Relaxed crystal structures

MnNi3Ga (C2/c), relaxed in r2SCAN:
{"group": "C2/c", "cell": {"a": 4.242, "b": 13.205, "c": 4.238, "beta": 102.11}, "sites": [["Mn", "4e", 0, 0.1473, 0.25], ["Ni", "4e", 0, 0.55, 0.25], ["Ni", "4e", 0, 0.7498, 0.25], ["Ni", "4e", 0, 0.9502, 0.25], ["Ga", "4e", 0, 0.3547, 0.25]]}

MnNi3Ga (Amm2), relaxed in r2SCAN:
{"group": "Amm2", "cell": {"a": 3.433, "b": 3.685, "c": 18.364}, "sites": [["Ni", "2a", 0, 0, 0.0003], ["Ga", "2a", 0, 0, 0.1977], ["Ga", "2a", 0, 0, 0.4056], ["Mn", "2a", 0, 0, 0.5944], ["Mn", "2a", 0, 0, 0.8017], ["Ni", "2b", 0.5, 0, 0.0972], ["Ni", "2b", 0.5, 0, 0.3008], ["Ni", "2b", 0.5, 0, 0.5], ["Ni", "2b", 0.5, 0, 0.6992], ["Ni", "2b", 0.5, 0, 0.9017]]}

MnNi6Zn (P4/mmm), relaxed in r2SCAN:
{"group": "P4/mmm", "cell": {"a": 5.014, "c": 3.519}, "sites": [["Mn", "1a", 0, 0, 0], ["Ni", "2f", 0, 0.5, 0], ["Ni", "4k", 0.2507, 0.2507, 0.5], ["Zn", "1c", 0.5, 0.5, 0]]}

Ca2Mn2Ni15 (R-3m), relaxed in r2SCAN:
{"group": "R-3m", "cell": {"a": 8.308, "c": 12.095}, "sites": [["Ca", "6c", 0, 0, 0.3494], ["Mn", "6c", 0, 0, 0.1044], ["Ni", "9d", 0.5, 0, 0.5], ["Ni", "18f", 0.2921, 0, 0], ["Ni", "18h", 0.1651, 0.8349, 0.1787]]}

MnNi2 (Cmmm), relaxed in r2SCAN:
{"group": "Cmmm", "cell": {"a": 10.976, "b": 3.624, "c": 3.468}, "sites": [["Mn", "4g", 0.3403, 0, 0], ["Ni", "2a", 0, 0, 0], ["Ni", "2c", 0.5, 0, 0.5], ["Ni", "4h", 0.1641, 0, 0.5]]}
